Relaxed structures from a DFT study of interstitial Al at the Lomer edge dislocation in Si (Fd-3m)

They can include metastable forms and reference structures, such as a clean host or a free molecule. Learned potentials proposed many of the starting structures, and made any amorphous part.

The defect in the dipole's cell (AlSi560, charge +1), relaxed in r2SCAN:
561
Lattice="19.118 -19.3038 -1.9265 19.1181 19.3038 1.9234 0 0 15.3992" pbc="T T T"
Si 19.198 -17.25 -0.002
Si 21.215 -15.867 -0.002
Si 17.394 -15.836 -0.002
Si 15.894 -11.677 -0.001
Si 19.628 -11.739 -0.002
Si 23.467 -11.736 -0.003
Si 12.125 -11.553 -0.001
Si 25.448 -10.374 -0.003
Si 10.194 -10.288 -0.001
Si 14.05 -10.291 -0.001
Si 17.784 -10.317 -0.002
Si 21.552 -10.346 -0.003
Si 8.273 -6.47 -0.001
Si 12.115 -6.47 -0.001
Si 15.825 -6.308 -0.001
Si 19.529 -6.194 -0.002
Si 23.395 -6.167 -0.001
Si 27.341 -6.055 -0.008
Si 31.285 -6.056 -0.008
Si 10.193 -5.237 -0.001
Si 6.49 -5.021 -0.001
Si 13.898 -5.021 -0.001
Si 17.578 -4.814 -0.002
Si 21.394 -4.806 -0.003
Si 25.291 -4.742 -0.007
Si 33.334 -4.743 -0.007
Si 29.313 -4.62 -0.029
Si 9.003 -1.244 -0.001
Si 11.385 -1.244 -0.001
Si 5.41 -0.765 0
Si 14.977 -0.765 -0.002
Si 1.539 -0.71 -0.001
Si 18.849 -0.71 -0.002
Si 22.722 -0.669 -0.005
Si 35.903 -0.668 -0.007
Si 26.663 -0.538 -0.019
Si 31.962 -0.539 -0.019
Si 18.849 -18.591 1.924
Si 17.58 -14.483 1.924
Si 21.394 -14.497 1.923
Si 19.533 -13.105 1.923
Si 23.395 -13.137 1.922
Si 15.827 -12.991 1.922
Si 10.194 -9.008 1.924
Si 14.05 -9.006 1.923
Si 17.783 -8.981 1.923
Si 21.551 -8.955 1.922
Si 25.446 -8.941 1.922
Si 29.312 -8.935 1.922
Si 8.261 -7.745 1.924
Si 12.126 -7.744 1.924
Si 15.894 -7.62 1.923
Si 19.628 -7.56 1.923
Si 23.47 -7.57 1.922
Si 27.374 -7.494 1.922
Si 10.194 -3.991 1.924
Si 6.583 -3.721 1.924
Si 13.805 -3.72 1.924
Si 17.388 -3.459 1.923
Si 21.214 -3.437 1.923
Si 33.476 -3.35 1.923
Si 25.15 -3.349 1.922
Si 29.314 -3.22 1.923
Si 8.505 -2.476 1.924
Si 11.882 -2.477 1.924
Si 4.986 -2.098 1.925
Si 15.401 -2.097 1.923
Si 19.197 -2.052 1.923
Si 23.052 -2.015 1.923
Si 35.573 -2.015 1.922
Si 27.08 -1.902 1.922
Si 31.545 -1.904 1.922
Al 29.314 -0.219 1.922
Si 7.938 1.894 1.924
Si 12.449 1.894 1.924
Si 3.937 2.02 1.924
Si 16.451 2.02 1.923
Si 20.309 2.054 1.923
Si 24.099 2.101 1.923
Si 34.526 2.102 1.922
Si 27.628 2.477 1.922
Si 30.998 2.476 1.922
Si 10.193 3.109 1.924
Si 6.043 3.342 1.924
Si 14.344 3.341 1.924
Si 18.291 3.437 1.924
Si 22.113 3.466 1.924
Si 25.696 3.721 1.923
Si 32.928 3.722 1.922
Si 29.313 3.996 1.922
Si 8.257 7.479 1.924
Si 12.131 7.479 1.924
Si 16.039 7.567 1.924
Si 19.879 7.564 1.924
Si 23.612 7.627 1.923
Si 27.381 7.75 1.923
Si 10.194 8.921 1.923
Si 14.058 8.929 1.923
Si 17.954 8.957 1.924
Si 21.722 8.987 1.923
Si 25.456 9.012 1.923
Si 23.681 12.996 1.923
Si 16.112 13.136 1.925
Si 19.976 13.11 1.924
Si 18.112 14.498 1.923
Si 21.927 14.489 1.923
Si 19.2 -17.249 3.849
Si 21.216 -15.867 3.848
Si 17.394 -15.838 3.849
Si 15.893 -11.678 3.847
Si 19.628 -11.738 3.848
Si 23.467 -11.736 3.847
Si 12.126 -11.552 3.848
Si 25.448 -10.374 3.848
Si 10.194 -10.288 3.849
Si 14.051 -10.29 3.848
Si 17.784 -10.317 3.847
Si 21.552 -10.345 3.847
Si 8.273 -6.47 3.849
Si 12.115 -6.47 3.848
Si 15.825 -6.308 3.848
Si 19.53 -6.193 3.847
Si 23.395 -6.167 3.846
Si 10.193 -5.236 3.849
Si 6.49 -5.021 3.849
Si 13.898 -5.021 3.848
Si 17.578 -4.814 3.848
Si 21.394 -4.806 3.848
Si 9.003 -1.244 3.849
Si 11.385 -1.244 3.849
Si 5.41 -0.766 3.85
Si 14.977 -0.765 3.848
Si 1.539 -0.71 3.85
Si 18.849 -0.71 3.849
Si 7.545 0.544 3.849
Si 12.842 0.545 3.849
Si 3.603 0.668 3.85
Si 16.784 0.668 3.848
Si 20.657 0.713 3.849
Si 34.105 0.776 3.849
Si 10.194 4.569 3.849
Si 6.169 4.739 3.849
Si 14.219 4.738 3.849
Si 18.112 4.807 3.849
Si 21.927 4.82 3.85
Si 25.61 5.027 3.847
Si 33.014 5.027 3.847
Si 8.231 6.032 3.849
Si 12.156 6.032 3.849
Si 16.11 6.166 3.849
Si 19.974 6.198 3.849
Si 23.679 6.313 3.846
Si 27.392 6.475 3.847
Si 31.232 6.476 3.847
Si 17.956 10.347 3.849
Si 21.723 10.323 3.848
Si 25.456 10.297 3.847
Si 14.06 10.362 3.849
Si 16.036 11.733 3.849
Si 19.877 11.743 3.848
Si 23.612 11.683 3.847
Si 12.133 11.809 3.849
Si 22.118 15.844 3.848
Si 18.293 15.867 3.848
Si 20.309 17.252 3.848
Si 27.341 -6.055 3.852
Si 31.284 -6.056 3.853
Si 25.291 -4.742 3.851
Si 33.334 -4.743 3.852
Si 29.313 -4.62 3.874
Si 22.722 -0.669 3.851
Si 35.903 -0.669 3.85
Si 26.663 -0.538 3.864
Si 31.962 -0.539 3.864
Si 24.521 0.775 3.85
Si 28.109 1.282 3.896
Si 30.516 1.282 3.897
Si 29.313 5.24 3.851
Si 18.85 -18.593 5.774
Si 17.582 -14.482 5.774
Si 21.395 -14.497 5.773
Si 19.534 -13.105 5.773
Si 23.396 -13.137 5.773
Si 15.835 -12.983 5.776
Si 10.194 -9.007 5.773
Si 14.05 -9.006 5.772
Si 17.783 -8.98 5.771
Si 21.551 -8.954 5.772
Si 25.445 -8.941 5.774
Si 29.312 -8.934 5.773
Si 8.261 -7.744 5.773
Si 12.126 -7.744 5.773
Si 15.894 -7.62 5.773
Si 19.628 -7.56 5.772
Si 23.47 -7.569 5.772
Si 27.372 -7.495 5.778
Si 10.193 -3.992 5.774
Si 6.583 -3.721 5.774
Si 13.805 -3.721 5.773
Si 17.388 -3.459 5.773
Si 21.213 -3.437 5.773
Si 25.16 -3.341 5.773
Si 33.465 -3.342 5.773
Si 29.312 -3.121 5.773
Si 8.505 -2.477 5.774
Si 11.882 -2.477 5.774
Si 4.986 -2.098 5.774
Si 15.401 -2.097 5.773
Si 19.197 -2.053 5.773
Si 23.055 -2.021 5.775
Si 35.57 -2.021 5.774
Si 27.061 -1.899 5.78
Si 31.564 -1.901 5.781
Si 7.939 1.894 5.774
Si 12.448 1.894 5.774
Si 3.938 2.021 5.774
Si 16.45 2.021 5.774
Si 20.307 2.055 5.774
Si 24.1 2.103 5.778
Si 34.525 2.104 5.777
Si 27.607 2.508 5.828
Si 31.017 2.508 5.828
Si 10.193 3.109 5.774
Si 6.044 3.342 5.774
Si 14.343 3.341 5.774
Si 18.289 3.437 5.774
Si 22.112 3.465 5.775
Si 25.682 3.74 5.782
Si 32.942 3.74 5.781
Si 29.312 4.002 5.781
Si 8.257 7.479 5.774
Si 12.131 7.479 5.774
Si 16.038 7.567 5.774
Si 19.879 7.565 5.774
Si 23.612 7.626 5.771
Si 27.38 7.751 5.772
Si 10.194 8.921 5.774
Si 14.058 8.929 5.775
Si 17.954 8.957 5.774
Si 21.722 8.987 5.772
Si 25.455 9.013 5.772
Si 23.681 12.996 5.772
Si 16.112 13.136 5.772
Si 19.976 13.11 5.773
Si 18.111 14.498 5.773
Si 21.927 14.489 5.773
Si 19.2 -17.249 7.698
Si 21.216 -15.867 7.697
Si 17.393 -15.84 7.698
Si 15.899 -11.669 7.698
Si 19.63 -11.737 7.698
Si 23.468 -11.736 7.698
Si 12.128 -11.546 7.698
Si 25.448 -10.374 7.699
Si 10.194 -10.285 7.699
Si 14.053 -10.287 7.698
Si 17.789 -10.312 7.698
Si 21.553 -10.344 7.697
Si 8.273 -6.471 7.699
Si 12.114 -6.47 7.698
Si 15.825 -6.308 7.698
Si 19.529 -6.194 7.697
Si 23.395 -6.167 7.697
Si 27.349 -6.039 7.698
Si 31.276 -6.04 7.698
Si 10.193 -5.237 7.699
Si 6.49 -5.022 7.699
Si 13.898 -5.021 7.698
Si 17.577 -4.815 7.698
Si 21.394 -4.807 7.698
Si 25.289 -4.741 7.697
Si 33.336 -4.742 7.698
Si 29.312 -4.579 7.701
Si 9.003 -1.244 7.698
Si 11.384 -1.245 7.699
Si 5.411 -0.766 7.699
Si 14.976 -0.765 7.698
Si 1.541 -0.71 7.7
Si 18.847 -0.71 7.698
Si 22.72 -0.667 7.699
Si 35.905 -0.667 7.698
Si 26.661 -0.544 7.701
Si 31.965 -0.544 7.701
Si 7.545 0.544 7.699
Si 12.841 0.544 7.699
Si 3.604 0.667 7.699
Si 16.784 0.668 7.698
Si 20.656 0.711 7.698
Si 24.527 0.766 7.699
Si 34.099 0.767 7.698
Si 28.122 1.239 7.714
Si 30.502 1.239 7.715
Si 10.194 4.569 7.699
Si 6.169 4.739 7.699
Si 14.218 4.738 7.699
Si 18.111 4.807 7.699
Si 21.925 4.821 7.7
Si 25.599 5.038 7.706
Si 33.024 5.038 7.705
Si 29.313 5.254 7.703
Si 8.232 6.032 7.699
Si 12.156 6.032 7.699
Si 16.109 6.166 7.699
Si 19.972 6.198 7.699
Si 23.671 6.321 7.701
Si 27.388 6.481 7.699
Si 31.237 6.481 7.699
Si 17.955 10.348 7.698
Si 21.722 10.324 7.696
Si 25.456 10.297 7.696
Si 14.061 10.362 7.701
Si 16.036 11.733 7.699
Si 19.877 11.744 7.697
Si 23.612 11.684 7.697
Si 12.135 11.809 7.705
Si 22.118 15.844 7.698
Si 18.293 15.867 7.699
Si 20.309 17.251 7.698
Si 18.85 -18.593 9.622
Si 17.582 -14.482 9.621
Si 21.395 -14.497 9.622
Si 19.534 -13.105 9.622
Si 23.395 -13.138 9.622
Si 15.834 -12.983 9.62
Si 10.194 -9.007 9.624
Si 14.05 -9.005 9.624
Si 17.783 -8.98 9.625
Si 21.551 -8.954 9.622
Si 25.447 -8.937 9.622
Si 29.312 -8.931 9.622
Si 8.261 -7.744 9.624
Si 12.126 -7.744 9.624
Si 15.894 -7.62 9.624
Si 19.628 -7.56 9.623
Si 23.47 -7.569 9.622
Si 27.375 -7.488 9.622
Si 10.193 -3.992 9.624
Si 6.583 -3.721 9.624
Si 13.804 -3.721 9.623
Si 17.387 -3.459 9.623
Si 21.214 -3.436 9.622
Si 25.16 -3.343 9.622
Si 33.465 -3.344 9.622
Si 29.312 -3.113 9.622
Si 8.505 -2.477 9.623
Si 11.882 -2.477 9.624
Si 4.986 -2.098 9.624
Si 15.401 -2.097 9.623
Si 19.197 -2.053 9.623
Si 23.055 -2.021 9.622
Si 35.57 -2.021 9.621
Si 27.057 -1.9 9.622
Si 31.568 -1.9 9.622
Si 7.939 1.894 9.624
Si 12.448 1.894 9.623
Si 3.938 2.02 9.624
Si 16.45 2.021 9.623
Si 20.307 2.054 9.623
Si 24.101 2.101 9.623
Si 34.524 2.102 9.621
Si 27.621 2.489 9.622
Si 31.004 2.488 9.622
Si 10.193 3.108 9.624
Si 6.044 3.341 9.623
Si 14.343 3.341 9.624
Si 18.29 3.437 9.623
Si 22.114 3.463 9.623
Si 25.695 3.726 9.622
Si 32.929 3.727 9.622
Si 29.313 3.999 9.622
Si 8.257 7.479 9.624
Si 12.131 7.479 9.624
Si 16.038 7.567 9.624
Si 19.877 7.566 9.623
Si 23.606 7.635 9.622
Si 27.379 7.757 9.622
Si 10.194 8.922 9.625
Si 14.058 8.929 9.625
Si 17.953 8.958 9.624
Si 21.717 8.993 9.623
Si 25.453 9.016 9.623
Si 23.681 12.995 9.622
Si 16.111 13.136 9.623
Si 19.976 13.109 9.623
Si 18.112 14.497 9.624
Si 21.928 14.488 9.623
Si 19.2 -17.249 11.546
Si 21.216 -15.867 11.547
Si 17.394 -15.838 11.546
Si 15.893 -11.678 11.549
Si 19.628 -11.738 11.547
Si 23.467 -11.736 11.546
Si 12.126 -11.552 11.548
Si 25.447 -10.374 11.545
Si 10.194 -10.288 11.549
Si 14.051 -10.29 11.549
Si 17.784 -10.317 11.549
Si 21.552 -10.345 11.547
Si 8.273 -6.47 11.549
Si 12.115 -6.469 11.549
Si 15.825 -6.308 11.549
Si 19.53 -6.193 11.548
Si 23.396 -6.167 11.548
Si 27.349 -6.039 11.546
Si 31.276 -6.04 11.546
Si 10.193 -5.236 11.549
Si 6.49 -5.021 11.549
Si 13.898 -5.021 11.549
Si 17.578 -4.814 11.548
Si 21.394 -4.806 11.547
Si 25.289 -4.741 11.546
Si 33.335 -4.742 11.546
Si 29.312 -4.579 11.543
Si 9.003 -1.244 11.548
Si 11.384 -1.244 11.549
Si 5.411 -0.766 11.549
Si 14.976 -0.765 11.548
Si 1.541 -0.71 11.549
Si 18.847 -0.71 11.548
Si 22.72 -0.667 11.546
Si 35.905 -0.667 11.545
Si 26.661 -0.544 11.543
Si 31.964 -0.544 11.543
Si 7.545 0.544 11.549
Si 12.841 0.544 11.548
Si 3.604 0.667 11.549
Si 16.784 0.668 11.548
Si 20.656 0.711 11.547
Si 24.527 0.766 11.546
Si 34.099 0.767 11.545
Si 28.122 1.24 11.529
Si 30.501 1.239 11.53
Si 10.194 4.569 11.549
Si 6.169 4.739 11.548
Si 14.219 4.738 11.549
Si 18.112 4.807 11.548
Si 21.925 4.821 11.546
Si 25.6 5.038 11.539
Si 33.024 5.039 11.538
Si 29.313 5.254 11.542
Si 8.232 6.032 11.549
Si 12.156 6.032 11.549
Si 16.11 6.165 11.548
Si 19.973 6.198 11.548
Si 23.671 6.321 11.544
Si 27.388 6.481 11.546
Si 31.237 6.481 11.545
Si 17.955 10.348 11.549
Si 21.722 10.324 11.549
Si 25.456 10.298 11.549
Si 14.059 10.366 11.549
Si 16.036 11.734 11.549
Si 19.877 11.744 11.549
Si 23.612 11.684 11.548
Si 12.131 11.816 11.549
Si 22.118 15.844 11.548
Si 18.292 15.868 11.548
Si 20.309 17.25 11.548
Si 27.607 2.508 13.416
Si 31.017 2.508 13.416
Si 18.849 -18.591 13.472
Si 17.58 -14.483 13.471
Si 21.394 -14.497 13.472
Si 19.533 -13.105 13.472
Si 23.395 -13.137 13.471
Si 15.827 -12.991 13.475
Si 10.194 -9.008 13.473
Si 14.05 -9.006 13.474
Si 17.783 -8.981 13.473
Si 21.551 -8.954 13.472
Si 25.445 -8.941 13.47
Si 29.312 -8.933 13.471
Si 8.261 -7.744 13.474
Si 12.126 -7.744 13.473
Si 15.894 -7.62 13.473
Si 19.628 -7.56 13.472
Si 23.47 -7.57 13.472
Si 27.372 -7.495 13.466
Si 10.193 -3.991 13.474
Si 6.583 -3.72 13.474
Si 13.805 -3.72 13.473
Si 17.388 -3.459 13.473
Si 21.214 -3.436 13.472
Si 25.16 -3.341 13.471
Si 33.465 -3.342 13.471
Si 29.312 -3.121 13.471
Si 8.505 -2.476 13.473
Si 11.882 -2.477 13.474
Si 4.986 -2.098 13.474
Si 15.401 -2.097 13.473
Si 19.197 -2.053 13.472
Si 23.055 -2.021 13.47
Si 35.569 -2.021 13.469
Si 27.06 -1.899 13.464
Si 31.563 -1.901 13.464
Si 7.939 1.894 13.473
Si 12.448 1.894 13.473
Si 3.938 2.02 13.474
Si 16.45 2.021 13.473
Si 20.307 2.055 13.471
Si 24.1 2.103 13.467
Si 34.525 2.104 13.465
Si 10.193 3.108 13.473
Si 6.044 3.341 13.473
Si 14.343 3.341 13.473
Si 18.29 3.437 13.473
Si 22.112 3.465 13.472
Si 25.681 3.74 13.463
Si 32.942 3.74 13.462
Si 29.312 4.003 13.463
Si 8.257 7.479 13.473
Si 12.131 7.479 13.473
Si 16.039 7.567 13.473
Si 19.879 7.565 13.473
Si 23.612 7.626 13.473
Si 27.38 7.751 13.473
Si 10.194 8.921 13.472
Si 14.059 8.929 13.472
Si 17.954 8.957 13.473
Si 21.722 8.987 13.474
Si 25.455 9.013 13.473
Si 23.681 12.996 13.473
Si 16.111 13.136 13.474
Si 19.976 13.11 13.474
Si 18.111 14.498 13.473
Si 21.927 14.489 13.473
Si 28.109 1.282 15.348
Si 30.516 1.282 15.348
Si 7.545 0.545 15.398
Si 12.842 0.545 15.398
Si 3.603 0.668 15.399
Si 16.785 0.668 15.398
Si 20.658 0.713 15.396
Si 24.521 0.775 15.395
Si 34.105 0.776 15.394
Si 10.194 4.569 15.398
Si 6.169 4.739 15.398
Si 14.219 4.738 15.398
Si 18.112 4.807 15.398
Si 21.927 4.82 15.397
Si 25.61 5.027 15.397
Si 33.014 5.027 15.397
Si 29.313 5.24 15.393
Si 8.231 6.032 15.398
Si 12.156 6.032 15.398
Si 16.11 6.166 15.398
Si 19.974 6.198 15.398
Si 23.679 6.313 15.399
Si 27.392 6.475 15.397
Si 31.232 6.476 15.397
Si 17.956 10.348 15.399
Si 21.723 10.323 15.398
Si 25.456 10.297 15.398
Si 14.061 10.362 15.396
Si 16.036 11.733 15.398
Si 19.878 11.743 15.398
Si 23.612 11.683 15.398
Si 12.135 11.809 15.392
Si 22.118 15.844 15.398
Si 18.292 15.868 15.398
Si 20.308 17.251 15.397
